Relaxed point defects in Lu4Zr3O12 (P-1)

Each is one defect in a periodic cell, named by the atoms that it adds and removes. Nearby atoms may have rearranged, and its site needn't be the most stable one. Unless it was free, the lattice is the bulk crystal's, which may come from another functional.

O in place of one Lu atom (Lu15O49Zr12, charge +1), loosely relaxed in r2SCAN:
76
Lattice="7.2976 -6.2011 0.0135 7.2701 1.2657 -6.2237 3.2008 11.1422 6.2092" pbc="T T T"
O 13.928 -3.051 -5.566
Lu 11.685 -3.224 -5.367
O 10.125 -1.498 -5.049
O 7.358 0.285 -4.39
Zr 8.2 -1.592 -4.323
Zr 14.576 -1.694 -4.093
Lu 11.569 -0.101 -3.835
O 12.446 -1.998 -3.562
O 11.323 -4.33 -3.537
O 10.088 1.736 -3.477
O 9.085 1.038 -2.8
O 8.445 -2.839 -2.68
O 9.505 -0.319 -2.7
O 8.516 5.576 -2.681
O 7.307 3.195 -2.579
O 13.637 3.197 -2.628
Lu 14.734 1.312 -2.459
Lu 9.46 -4.807 -2.435
Zr 5.308 2.797 -1.993
O 11.267 7.074 -1.952
O 5.767 0.783 -1.876
O 12.193 0.902 -1.939
Zr 11.538 2.894 -1.853
O 10.689 -3.356 -1.089
O 15.959 2.826 -1.108
O 9.8 3 -0.963
Lu 8.122 4.431 -0.863
Lu 14.443 4.49 -0.853
Lu 9.076 -1.638 -0.772
O 6.857 -1.849 -0.737
O 5.86 4.337 -0.663
O 12.241 4.356 -0.612
O 1.959 0.522 -0.374
O 7.185 6.714 -0.416
O 13.455 6.76 -0.355
Zr 6.276 0.022 -0.051
O 8.219 0.375 -0.099
Zr 7.288 -6.163 -0.013
Zr 5.237 6.181 -0.004
Zr 11.495 6.2 -0.007
O 15.769 5.754 0.331
O 10.581 -0.516 0.366
O 9.52 5.723 0.361
O 4.262 -0.443 0.453
O 5.601 1.912 0.627
O 11.906 1.885 0.633
O 10.824 8.103 0.591
Lu 3.365 1.742 0.771
Lu 9.63 1.701 0.818
Lu 8.567 7.89 0.811
O 1.813 3.388 1.086
O 8.071 3.366 1.13
O 7.063 9.59 1.094
O 5.461 5.258 1.946
O 11.748 5.347 1.927
O 6.495 -0.977 1.987
Zr 6.248 3.303 2.032
Zr 12.509 3.362 2.009
Lu 3.086 4.835 2.418
Lu 9.33 4.877 2.407
Lu 8.3 11.078 2.405
O 10.429 3.011 2.645
O 9.349 9.158 2.588
O 9.35 0.595 2.714
O 4.094 2.853 2.68
O 8.224 6.802 2.669
O 7.467 4.344 3.538
O 6.387 10.554 3.51
O 5.311 8.147 3.553
Lu 6.374 6.265 3.796
O 10.255 5.891 4.247
Zr 3.233 7.795 4.179
Zr 9.45 7.829 4.178
O 7.626 7.786 5.107
Lu 6.098 9.481 5.38
O 3.873 9.283 5.538

O in place of one Lu atom (Lu15O49Zr12, charge -1), loosely relaxed in r2SCAN:
76
Lattice="7.2976 -6.2011 0.0135 7.2701 1.2657 -6.2237 3.2008 11.1422 6.2092" pbc="T T T"
Zr 14.549 -4.932 -6.192
O 13.901 -3.036 -5.567
Lu 11.658 -3.205 -5.351
O 10.078 -1.472 -5
O 7.363 0.229 -4.429
Zr 8.187 -1.594 -4.21
Zr 14.544 -1.671 -4.099
Lu 11.424 -0.016 -3.803
O 10.535 1.904 -3.58
O 11.331 -4.326 -3.535
O 12.434 -1.937 -3.529
O 13.61 3.209 -2.685
O 8.482 5.617 -2.697
O 8.411 -2.965 -2.636
O 7.297 3.231 -2.583
O 9.401 -0.45 -2.537
Lu 9.485 -4.875 -2.419
Lu 14.673 1.328 -2.44
Zr 11.497 2.864 -2.078
O 8.674 0.747 -1.995
Zr 5.326 2.81 -2.008
O 11.179 7.104 -1.961
O 5.747 0.788 -1.877
O 12.3 0.865 -1.91
O 10.722 -3.367 -1.106
O 15.932 2.812 -1.135
O 9.867 3.079 -0.97
Lu 8.156 4.443 -0.873
Lu 14.412 4.491 -0.876
Lu 9.177 -1.827 -0.773
O 6.953 -1.868 -0.68
O 12.237 4.39 -0.676
O 8.314 0.492 -0.576
O 5.879 4.257 -0.539
O 1.962 0.514 -0.356
O 7.198 6.7 -0.391
O 13.407 6.841 -0.364
Zr 6.184 -0.043 -0.069
Zr 5.253 6.173 -0.01
Zr 11.494 6.19 -0.037
O 4.299 -0.558 0.328
O 10.546 -0.507 0.348
O 15.736 5.787 0.305
O 9.516 5.748 0.384
O 10.828 8.127 0.638
O 5.667 1.811 0.682
O 11.945 1.84 0.701
Lu 3.396 1.707 0.843
Lu 9.725 1.759 0.761
Lu 8.599 7.886 0.82
O 1.819 3.343 1.132
O 8.108 3.362 1.101
O 7.083 9.597 1.082
O 6.517 -0.917 1.918
O 11.778 5.345 1.921
O 5.506 5.356 1.945
Zr 6.253 3.363 1.979
Zr 12.535 3.364 2.003
Lu 3.049 4.889 2.405
Lu 9.332 4.883 2.407
Lu 8.322 11.083 2.369
O 9.261 0.649 2.616
O 10.44 3.017 2.575
O 4.189 3.071 2.612
O 8.246 6.815 2.692
O 9.349 9.163 2.681
O 7.461 4.339 3.513
O 5.294 8.135 3.544
O 6.407 10.512 3.513
Lu 6.391 6.285 3.791
Zr 3.183 7.815 4.122
Zr 9.457 7.794 4.223
O 10.234 5.85 4.261
O 7.624 7.808 5.126
O 3.799 9.33 5.397
Lu 6.031 9.439 5.364

O in place of one Lu atom (Lu15O49Zr12, charge -3), loosely relaxed in r2SCAN:
76
Lattice="7.2976 -6.2011 0.0135 7.2701 1.2657 -6.2237 3.2008 11.1422 6.2092" pbc="T T T"
Lu 11.663 -3.203 -5.428
O 10.084 -1.544 -5.224
O 7.423 0.255 -4.438
Zr 14.537 -1.632 -4.168
O 13.664 0.275 -4.212
Zr 8.328 -1.546 -4.127
Lu 11.362 -0.044 -3.812
O 11.289 -4.321 -3.61
O 12.413 -1.984 -3.632
O 10.52 1.933 -3.585
O 9.638 -0.799 -2.761
O 13.615 3.228 -2.68
O 8.497 5.635 -2.733
O 8.328 -3.045 -2.61
O 7.283 3.272 -2.64
Lu 14.695 1.339 -2.476
Lu 9.502 -4.844 -2.432
Zr 5.268 2.852 -2.069
Zr 11.492 2.854 -2.086
O 11.243 7.096 -1.977
O 5.678 0.846 -1.905
O 12.293 0.891 -1.915
O 10.71 -3.333 -1.136
O 15.977 2.855 -1.136
O 9.865 3.08 -0.992
Lu 9.123 -1.621 -0.864
Lu 8.152 4.44 -0.924
Lu 14.425 4.514 -0.886
O 6.866 -1.822 -0.759
O 8.269 0.623 -0.781
O 5.889 4.291 -0.611
O 12.268 4.308 -0.524
O 1.97 0.539 -0.392
O 7.233 6.737 -0.434
O 13.459 6.752 -0.442
Zr 6.199 0.006 -0.078
Zr 7.297 -6.192 0.015
Zr 5.276 6.2 -0.046
Zr 11.51 6.218 -0.043
O 4.279 -0.532 0.314
O 10.605 -0.496 0.303
O 9.536 5.738 0.319
O 15.769 5.768 0.307
O 6.639 -4.277 0.582
O 8.136 0.113 0.644
Lu 9.664 1.732 0.746
O 11.93 1.822 0.699
O 5.61 1.861 0.69
O 10.908 8.087 0.662
Lu 3.368 1.737 0.818
Lu 8.67 7.922 0.79
O 1.824 3.377 1.08
O 8.096 3.376 1.066
O 7.123 9.592 1.058
Zr 12.53 3.411 1.889
O 5.53 5.35 1.905
O 11.751 5.387 1.92
Zr 6.25 3.365 1.964
Lu 3.038 4.911 2.351
Lu 9.34 4.893 2.368
Lu 8.352 11.085 2.358
O 10.45 3.044 2.533
O 8.255 6.82 2.628
O 9.387 9.179 2.631
O 9.366 0.679 2.714
O 4.19 3.113 2.657
O 6.401 10.529 3.431
O 7.474 4.342 3.48
O 5.31 8.145 3.47
Lu 6.398 6.295 3.743
Zr 3.249 7.833 4.099
O 10.173 5.799 4.249
Zr 9.477 7.788 4.174
O 7.614 7.785 5.046
O 3.832 9.373 5.34
Lu 6.065 9.46 5.297

O in place of one Lu atom (Lu15O49Zr12, charge -5), loosely relaxed in r2SCAN:
76
Lattice="7.2976 -6.2011 0.0135 7.2701 1.2657 -6.2237 3.2008 11.1422 6.2092" pbc="T T T"
Lu 11.73 -3.243 -5.432
O 10.103 -1.581 -5.055
Zr 14.658 -1.521 -4.288
O 7.458 0.402 -4.321
Zr 8.237 -1.572 -4.174
O 12.585 -1.904 -3.909
Lu 11.342 -0.128 -3.634
O 11.386 -4.272 -3.542
O 10.298 1.854 -3.546
O 7.237 3.132 -2.938
O 8.456 5.592 -2.839
O 8.46 -3.048 -2.677
O 9.275 -0.511 -2.72
O 13.709 3.26 -2.629
Lu 9.546 -4.924 -2.398
Lu 14.715 1.31 -2.381
Lu 8.425 1.47 -2.298
Zr 11.579 2.899 -2.092
Zr 5.272 3.149 -2.086
O 12.414 1.037 -1.993
O 6.024 0.937 -1.863
O 11.271 7.057 -1.933
O 11.535 -1.275 -1.73
O 3.477 2.574 -1.104
O 9.883 2.598 -1.086
O 8.701 9.061 -1.054
Lu 9.472 -1.706 -0.892
Lu 14.396 4.491 -0.862
O 7.077 -1.868 -0.653
O 12.163 4.351 -0.697
O 13.468 6.744 -0.378
O 2.004 0.438 -0.325
O 8.274 0.547 -0.289
O 5.998 3.996 -0.263
O 7.105 6.873 -0.324
Zr 5.279 5.985 -0.144
Zr 6.33 -0.021 0.002
Zr 11.479 6.179 0.02
O 6.683 -4.271 0.33
O 4.35 -0.585 0.399
O 15.809 5.74 0.355
O 10.579 -0.461 0.547
O 9.582 5.839 0.507
O 10.873 8.146 0.587
O 12.01 1.788 0.79
Lu 3.477 1.625 0.852
O 5.675 1.671 0.917
Lu 9.75 1.688 0.875
Lu 8.614 7.851 0.863
O 1.935 3.324 1.009
O 7.132 9.635 1.134
O 8.262 3.231 1.311
Zr 6.376 3.374 1.844
O 6.61 -0.849 1.935
O 11.933 5.277 1.891
O 5.607 5.357 1.931
Zr 12.595 3.259 2.048
Lu 9.342 4.833 2.389
Lu 3.06 4.843 2.482
Lu 8.381 11.137 2.46
O 4.205 3.023 2.603
O 10.544 3.033 2.738
O 9.434 9.22 2.735
O 9.367 0.648 2.791
O 8.334 6.834 2.775
O 7.532 4.377 3.577
O 5.364 8.122 3.644
O 6.531 10.509 3.583
Lu 6.438 6.247 3.78
O 10.358 5.756 4.21
Zr 3.248 7.769 4.245
Zr 9.595 7.742 4.33
O 7.685 7.808 5.118
Lu 6.131 9.429 5.434
O 3.875 9.29 5.543
Zr 3.229 11.134 6.194

O in place of one Lu atom (Lu15O49Zr12, charge -2, atomic moments summing to 0.9 μB), loosely relaxed in r2SCAN:
76
Lattice="7.2976 -6.2011 0.0135 7.2701 1.2657 -6.2237 3.2008 11.1422 6.2092" pbc="T T T"
Zr 14.565 -4.922 -6.205
Lu 11.66 -3.207 -5.409
O 10.079 -1.533 -5.15
O 7.401 0.254 -4.421
Zr 8.27 -1.559 -4.151
Zr 14.537 -1.636 -4.154
Lu 11.38 -0.032 -3.798
O 11.298 -4.325 -3.594
O 12.414 -1.97 -3.605
O 10.508 1.922 -3.585
O 9.598 -0.727 -2.717
O 13.618 3.222 -2.705
O 8.499 5.63 -2.732
O 8.347 -3.035 -2.633
O 7.283 3.26 -2.627
Lu 14.687 1.336 -2.473
Lu 9.496 -4.863 -2.435
Zr 5.286 2.847 -2.064
Zr 11.5 2.866 -2.101
O 11.224 7.095 -1.977
O 5.674 0.829 -1.912
O 12.302 0.891 -1.918
O 10.708 -3.344 -1.133
O 15.954 2.842 -1.137
O 9.867 3.076 -0.992
Lu 9.177 -1.725 -0.868
O 8.295 0.667 -0.908
Lu 8.158 4.447 -0.915
Lu 14.413 4.517 -0.895
O 6.926 -1.817 -0.758
O 5.887 4.276 -0.59
O 12.245 4.348 -0.625
O 1.969 0.533 -0.381
O 7.228 6.718 -0.43
O 13.452 6.773 -0.427
Zr 6.141 -0.032 -0.112
Zr 5.276 6.191 -0.041
Zr 11.51 6.209 -0.044
O 4.271 -0.557 0.326
O 10.584 -0.485 0.298
O 9.536 5.743 0.34
O 15.765 5.776 0.296
O 8.156 0.255 0.473
O 6.635 -4.269 0.586
O 10.88 8.115 0.636
O 5.625 1.833 0.665
O 11.968 1.832 0.712
Lu 3.371 1.733 0.831
Lu 9.74 1.787 0.775
Lu 8.648 7.907 0.793
O 1.821 3.383 1.087
O 8.11 3.373 1.068
O 7.107 9.604 1.058
Zr 6.254 3.359 1.947
O 5.523 5.351 1.908
O 11.776 5.362 1.911
O 6.434 -0.972 1.97
Zr 12.55 3.386 1.957
Lu 8.338 11.085 2.342
Lu 3.053 4.91 2.359
Lu 9.339 4.892 2.378
O 10.455 3.036 2.555
O 4.189 3.094 2.614
O 8.257 6.821 2.65
O 9.373 9.174 2.642
O 9.341 0.674 2.682
O 7.471 4.34 3.475
O 5.304 8.141 3.51
O 6.416 10.518 3.473
Lu 6.395 6.285 3.751
Zr 3.221 7.815 4.125
O 10.201 5.81 4.247
Zr 9.473 7.784 4.19
O 7.62 7.797 5.071
Lu 6.042 9.44 5.324
O 3.815 9.36 5.367

O in place of one Lu atom (Lu15O49Zr12, charge -4, atomic moments summing to 0.9 μB), loosely relaxed in r2SCAN:
76
Lattice="7.2976 -6.2011 0.0135 7.2701 1.2657 -6.2237 3.2008 11.1422 6.2092" pbc="T T T"
Lu 11.725 -3.249 -5.457
O 10.12 -1.583 -5.074
Zr 14.655 -1.54 -4.277
O 7.505 0.383 -4.304
Zr 8.286 -1.585 -4.148
O 12.565 -1.94 -3.9
Lu 11.415 -0.109 -3.654
O 11.381 -4.291 -3.558
O 10.315 1.852 -3.543
O 7.246 3.098 -2.947
O 8.438 5.594 -2.84
O 9.396 -0.54 -2.698
O 8.472 -3.041 -2.641
O 13.705 3.265 -2.61
Lu 9.525 -4.933 -2.386
Lu 14.708 1.307 -2.375
Lu 8.45 1.436 -2.326
Zr 5.271 3.039 -2.178
Zr 11.552 2.911 -2.068
O 12.388 1.051 -1.965
O 6.004 0.932 -1.872
O 11.253 7.084 -1.936
O 11.688 -1.332 -1.591
O 3.492 2.555 -1.112
O 9.857 2.608 -1.091
O 8.703 9.066 -1.056
Lu 9.477 -1.713 -0.864
Lu 14.4 4.506 -0.846
O 12.166 4.345 -0.659
O 7.077 -1.865 -0.648
O 13.481 6.732 -0.409
O 2.006 0.43 -0.323
O 8.264 0.536 -0.309
O 6.056 4.005 -0.299
O 7.11 6.905 -0.304
Zr 5.285 6.091 -0.083
Zr 0.032 -0.012 -0.007
Zr 6.324 -0.019 0.008
Zr 11.476 6.196 0.011
O 6.682 -4.278 0.339
O 4.345 -0.589 0.403
O 15.821 5.722 0.375
O 9.58 5.861 0.472
O 10.557 -0.43 0.557
O 10.906 8.143 0.63
O 11.988 1.799 0.763
Lu 3.478 1.621 0.851
O 5.685 1.677 0.929
Lu 9.712 1.7 0.866
Lu 8.65 7.882 0.872
O 1.936 3.323 1.022
O 7.124 9.63 1.133
O 8.183 3.284 1.22
Zr 6.348 3.359 1.945
O 11.888 5.287 1.903
O 5.595 5.353 1.931
O 6.551 -0.873 1.957
Zr 12.58 3.288 2.03
Lu 9.337 4.859 2.357
Lu 3.045 4.86 2.483
Lu 8.376 11.098 2.453
O 4.203 3.039 2.617
O 10.5 3.029 2.68
O 9.453 9.213 2.735
O 9.32 0.653 2.78
O 8.339 6.835 2.761
O 7.528 4.367 3.563
O 5.345 8.134 3.608
O 6.514 10.509 3.563
Lu 6.442 6.27 3.769
O 10.346 5.758 4.213
Zr 3.232 7.791 4.208
Zr 9.601 7.744 4.328
O 7.68 7.804 5.1
Lu 6.117 9.427 5.42
O 3.866 9.29 5.518

O in place of one Zr atom (Lu16O49Zr11, charge +2), loosely relaxed in r2SCAN:
76
Lattice="7.2976 -6.2011 0.0135 7.2701 1.2657 -6.2237 3.2008 11.1422 6.2092" pbc="T T T"
Lu 11.692 -3.204 -5.375
O 10.126 -1.54 -5.103
O 7.512 0.395 -4.281
Zr 8.244 -1.605 -4.205
O 8.042 4.784 -3.97
Lu 11.437 -0.105 -3.78
O 10.292 1.836 -3.521
O 11.313 -4.322 -3.449
O 12.248 -2.128 -3.394
O 8.599 5.484 -2.858
O 13.594 3.229 -2.751
O 8.348 -3.008 -2.66
O 9.472 -0.611 -2.689
Lu 14.66 1.39 -2.5
Lu 9.401 -4.872 -2.389
Lu 8.408 1.329 -2.425
O 7.241 3.115 -2.38
Zr 11.5 2.893 -2.077
O 5.966 0.812 -1.925
O 12.251 0.922 -1.914
O 11.262 7.132 -1.942
Zr 5.27 2.777 -1.801
O 9.693 2.826 -1.12
O 15.907 2.842 -1.127
O 10.594 -3.373 -0.972
Lu 9.13 -1.661 -0.883
Lu 14.382 4.527 -0.858
O 6.918 -1.813 -0.78
O 12.137 4.363 -0.753
Lu 8.092 4.452 -0.823
O 7.254 6.656 -0.507
O 8.24 0.495 -0.365
O 5.887 4.298 -0.434
O 13.489 6.716 -0.358
O 1.941 0.499 -0.345
Zr 7.272 -6.175 0.009
Zr 12.565 0.049 -0.034
Zr 11.513 6.211 0.003
Zr 6.281 -0.063 0.059
O 6.484 -4.273 0.175
O 10.594 -0.521 0.324
O 9.537 5.696 0.333
O 4.27 -0.507 0.383
O 15.778 5.703 0.413
O 5.594 1.887 0.522
O 10.835 8.096 0.605
O 11.895 1.86 0.696
Lu 3.419 1.567 0.836
Lu 9.649 1.695 0.827
Lu 8.608 7.903 0.823
O 8.108 3.359 1.08
O 7.04 9.573 1.08
O 1.732 3.5 1.275
Zr 6.237 3.39 1.893
O 11.791 5.304 1.896
O 5.497 5.39 1.949
O 6.385 -0.73 1.993
Zr 12.52 3.337 2.024
Lu 9.339 4.859 2.392
Lu 3.305 5.005 2.382
Lu 8.329 11.051 2.432
O 4.137 3.001 2.532
O 10.403 2.977 2.64
O 9.379 9.194 2.595
O 9.3 0.563 2.682
O 8.288 6.802 2.705
O 7.439 4.341 3.488
O 6.433 10.574 3.527
O 5.298 8.182 3.585
Lu 6.39 6.297 3.811
O 10.311 5.723 4.189
Zr 3.197 7.832 4.22
Zr 9.475 7.686 4.331
O 7.556 7.792 5.08
Lu 6.063 9.451 5.387
O 3.814 9.289 5.554

O in place of one Zr atom (Lu16O49Zr11, charge +4), loosely relaxed in r2SCAN:
76
Lattice="7.2976 -6.2011 0.0135 7.2701 1.2657 -6.2237 3.2008 11.1422 6.2092" pbc="T T T"
O 14.05 -4.712 -5.834
O 13.895 -3.385 -5.585
Lu 11.527 -3.158 -5.341
O 10.154 -1.497 -5.032
Zr 14.606 -1.522 -4.167
Zr 8.313 -1.458 -4.096
O 7.398 0.412 -4.091
Lu 11.403 -0.045 -3.776
O 12.518 -1.947 -3.659
O 11.338 -4.337 -3.542
O 10.3 1.878 -3.549
O 9.504 -0.538 -2.653
O 7.343 3.252 -2.657
O 13.609 3.258 -2.669
O 8.433 5.627 -2.749
O 8.396 -2.928 -2.634
Lu 9.407 -4.893 -2.396
Lu 8.444 1.414 -2.4
Lu 14.644 1.365 -2.429
Zr 11.505 2.874 -2.1
Zr 5.246 2.891 -2.034
O 11.236 7.074 -1.971
O 5.977 0.917 -1.89
O 12.276 0.924 -1.931
O 15.918 2.841 -1.153
O 10.698 -3.39 -1.112
O 9.691 2.873 -1.118
Lu 14.393 4.487 -0.948
Lu 9.157 -1.714 -0.819
Lu 8.13 4.573 -0.835
O 12.15 4.338 -0.731
O 5.89 4.322 -0.639
O 6.914 -2.012 -0.465
O 2.057 0.329 -0.406
O 8.228 0.496 -0.365
O 7.206 6.726 -0.391
O 13.527 6.652 -0.372
Zr 11.546 6.106 -0.089
O 11.058 9.641 -0.108
Zr 6.287 0.014 0.011
Zr 12.53 0.022 0.009
O 4.252 -0.485 0.331
O 10.557 -0.485 0.346
O 15.972 5.892 0.348
O 9.567 5.848 0.392
O 10.909 8.278 0.493
O 5.625 1.829 0.698
O 11.925 1.873 0.743
Lu 3.351 1.692 0.813
Lu 9.662 1.746 0.817
Lu 8.558 7.966 0.809
O 1.831 3.341 1.094
O 8.126 3.435 1.08
O 14.396 3.523 1.075
O 5.478 5.331 1.928
O 11.821 5.317 1.875
O 6.473 -0.856 1.961
Zr 6.262 3.373 1.953
Zr 12.55 3.364 2.045
Lu 3.099 4.869 2.371
Lu 9.359 4.93 2.43
Lu 8.301 11.082 2.495
O 9.283 0.603 2.649
O 4.158 2.995 2.578
O 9.428 9.212 2.612
O 10.42 3.047 2.66
O 8.233 6.873 2.685
O 7.481 4.376 3.49
O 6.461 10.5 3.549
O 5.224 8.194 3.673
Lu 6.379 6.292 3.782
Zr 3.134 7.739 4.048
O 10.34 5.97 4.135
Zr 9.493 7.83 4.172
O 7.641 7.764 5.143
Lu 6.068 9.387 5.402

O in place of one Zr atom (Lu16O49Zr11, charge -2), loosely relaxed in r2SCAN:
76
Lattice="7.2976 -6.2011 0.0135 7.2701 1.2657 -6.2237 3.2008 11.1422 6.2092" pbc="T T T"
Lu 11.706 -3.175 -5.296
O 10.114 -1.578 -5.142
O 14.871 -2.152 -4.755
O 7.555 0.4 -4.307
Zr 8.305 -1.592 -4.194
Lu 11.518 -0.082 -3.79
O 11.295 -4.379 -3.543
O 12.316 -2.021 -3.488
O 10.313 1.851 -3.547
O 8.361 -3.048 -2.69
O 9.493 -0.643 -2.709
O 13.594 3.24 -2.662
Lu 14.68 1.267 -2.462
O 8.643 5.705 -2.515
Lu 9.502 -4.865 -2.417
Lu 8.438 1.356 -2.422
O 7.274 3.065 -2.26
Zr 11.503 2.868 -2.079
Zr 5.288 2.87 -1.983
O 11.259 7.094 -1.952
O 5.903 0.807 -1.95
O 12.193 0.9 -1.86
O 10.646 -3.38 -1.067
O 9.735 2.834 -1.091
O 15.946 2.862 -1.095
O 6.895 -1.759 -0.862
Lu 9.121 -1.681 -0.867
Lu 8.069 4.505 -0.883
Lu 14.373 4.516 -0.846
O 12.133 4.354 -0.714
O 5.815 4.365 -0.556
O 1.976 0.442 -0.407
O 8.256 0.519 -0.374
O 7.144 6.745 -0.344
O 13.467 6.724 -0.325
Zr 6.281 -0.01 0.04
Zr 5.203 6.197 0.043
Zr 11.491 6.2 0.01
O 4.282 -0.525 0.34
O 6.814 -4.181 0.431
O 10.518 -0.58 0.43
O 9.525 5.723 0.407
O 15.827 5.776 0.368
O 5.6 1.929 0.559
O 10.859 8.085 0.622
Lu 3.407 1.605 0.79
Lu 9.626 1.718 0.84
O 11.853 1.857 0.761
Lu 8.612 7.894 0.815
O 8.918 -3.071 0.953
O 8.094 3.374 1.127
O 7.039 9.596 1.079
O 11.781 5.31 1.932
O 6.353 -0.539 1.979
Zr 6.226 3.348 1.967
Zr 12.52 3.336 2.049
O 5.518 5.332 1.983
Lu 9.301 4.876 2.422
Lu 8.303 11.082 2.419
O 4.116 2.989 2.549
Lu 3.019 4.865 2.498
O 9.404 9.2 2.579
O 9.295 0.653 2.701
O 10.427 3.036 2.698
O 8.248 6.837 2.692
O 7.463 4.34 3.54
O 6.437 10.495 3.517
O 5.302 8.127 3.584
Lu 6.402 6.264 3.835
Zr 3.195 7.782 4.184
Zr 9.49 7.814 4.188
O 10.194 5.793 4.286
O 7.662 7.749 5.129
Lu 6.108 9.417 5.372
O 3.85 9.25 5.544
Zr 3.233 11.066 6.166

O in place of one Zr atom (Lu16O49Zr11, charge -4), loosely relaxed in r2SCAN:
76
Lattice="7.2976 -6.2011 0.0135 7.2701 1.2657 -6.2237 3.2008 11.1422 6.2092" pbc="T T T"
Lu 11.665 -3.166 -5.362
O 10.055 -1.539 -5.123
O 7.568 0.394 -4.301
Zr 8.274 -1.612 -4.091
Lu 11.48 -0.078 -3.796
O 11.294 -4.391 -3.592
O 12.305 -2.011 -3.571
O 10.327 1.853 -3.52
O 8.333 -3.066 -2.595
O 9.482 -0.662 -2.641
O 13.632 3.183 -2.578
Lu 9.489 -4.883 -2.414
Lu 14.697 1.21 -2.428
Lu 8.434 1.347 -2.428
O 7.298 3.094 -2.375
O 8.772 5.76 -2.27
Zr 5.275 2.888 -2.083
Zr 11.522 2.828 -2.003
O 11.292 7.114 -1.956
O 5.895 0.84 -1.947
O 12.214 0.86 -1.867
O 10.688 -3.438 -1.122
O 9.718 2.819 -1.075
O 15.955 2.801 -1.07
O 6.804 -1.727 -0.938
Lu 8.058 4.441 -0.857
Lu 14.391 4.469 -0.806
Lu 9.081 -1.723 -0.744
O 12.149 4.325 -0.661
O 5.792 4.388 -0.691
O 1.952 0.489 -0.352
O 8.211 0.555 -0.384
O 13.473 6.69 -0.353
O 7.146 6.748 -0.279
Zr 5.217 6.178 0.043
Zr 11.476 6.196 -0.022
O 6.444 -4.305 0.119
Zr 6.275 -0.027 0.05
O 4.256 -0.513 0.331
O 10.537 -0.48 0.397
O 15.826 5.607 0.4
O 9.531 5.7 0.451
O 5.613 1.939 0.618
O 11.861 1.885 0.671
O 10.898 8.068 0.662
Lu 3.435 1.624 0.809
Lu 9.639 1.666 0.832
Lu 8.645 7.873 0.869
O 1.988 3.213 1.106
O 8.073 3.344 1.14
O 7.038 9.53 1.104
O 8.319 -1.878 1.347
O 5.553 5.276 1.947
O 11.833 5.312 1.886
O 6.287 -0.485 2.008
Zr 12.504 3.339 2.008
Zr 6.24 3.285 2.068
Lu 9.3 4.844 2.428
Lu 2.928 4.794 2.454
Lu 8.298 11.036 2.45
O 10.416 2.998 2.619
O 9.401 9.175 2.581
O 9.269 0.642 2.704
O 4.193 2.981 2.694
O 8.264 6.788 2.746
O 5.268 8.117 3.522
O 6.408 10.49 3.523
O 7.472 4.31 3.58
Lu 6.36 6.253 3.819
O 10.332 5.694 4.166
Zr 3.186 7.784 4.162
Zr 9.456 7.688 4.339
O 7.504 7.799 5.062
O 3.781 9.314 5.431
Lu 6.025 9.441 5.382
Zr 10.461 4.977 6.189

O in place of one Zr atom (Lu16O49Zr11, charge +1, atomic moments summing to 2.6 μB), loosely relaxed in r2SCAN:
76
Lattice="7.2976 -6.2011 0.0135 7.2701 1.2657 -6.2237 3.2008 11.1422 6.2092" pbc="T T T"
Lu 11.65 -3.183 -5.376
O 10.123 -1.547 -5.106
O 7.532 0.414 -4.304
Zr 8.253 -1.595 -4.19
O 8.072 4.737 -3.98
Lu 11.417 -0.076 -3.785
O 11.33 -4.249 -3.452
O 10.289 1.856 -3.527
O 12.263 -2.094 -3.362
O 8.598 5.441 -2.867
O 8.345 -3.011 -2.665
O 9.472 -0.621 -2.691
O 13.583 3.227 -2.723
Lu 14.641 1.383 -2.517
Lu 9.433 -4.859 -2.399
Lu 8.412 1.339 -2.412
O 7.227 3.099 -2.305
Zr 11.497 2.894 -2.075
O 5.937 0.752 -1.912
O 12.221 0.925 -1.9
O 11.242 7.121 -1.942
Zr 5.305 2.738 -1.771
O 9.705 2.826 -1.103
O 15.913 2.864 -1.135
O 10.602 -3.363 -0.959
Lu 9.137 -1.669 -0.891
Lu 14.375 4.539 -0.872
Lu 8.074 4.444 -0.81
O 12.135 4.375 -0.754
O 6.922 -1.91 -0.698
O 7.246 6.66 -0.524
O 1.939 0.521 -0.353
O 8.235 0.473 -0.359
O 5.876 4.294 -0.397
O 13.472 6.729 -0.361
Zr 12.56 0.046 -0.034
Zr 11.497 6.212 0.006
Zr 6.286 -0.094 0.08
O 6.492 -4.227 0.195
O 10.593 -0.521 0.329
O 9.532 5.695 0.332
O 4.261 -0.507 0.368
O 15.796 5.779 0.385
O 5.615 1.875 0.514
O 10.837 8.102 0.615
O 11.914 1.856 0.717
Lu 3.441 1.566 0.826
Lu 9.659 1.685 0.819
Lu 8.61 7.913 0.806
O 8.109 3.345 1.09
O 7.047 9.601 1.072
O 1.757 3.458 1.275
Zr 6.242 3.385 1.915
O 11.788 5.313 1.901
O 6.359 -0.715 2.001
Zr 12.527 3.343 2.042
O 5.495 5.392 1.96
Lu 9.327 4.862 2.389
Lu 3.316 4.999 2.376
Lu 8.305 11.075 2.425
O 4.148 3.003 2.528
O 10.405 2.984 2.633
O 9.392 9.212 2.616
O 9.299 0.552 2.682
O 8.276 6.813 2.668
O 7.431 4.335 3.476
O 6.425 10.561 3.517
O 5.278 8.159 3.578
Lu 6.404 6.299 3.808
O 10.276 5.746 4.198
Zr 9.463 7.719 4.227
Zr 3.184 7.817 4.188
O 7.573 7.797 5.061
Lu 6.081 9.438 5.365
O 3.817 9.292 5.528
Zr 3.218 11.108 6.179
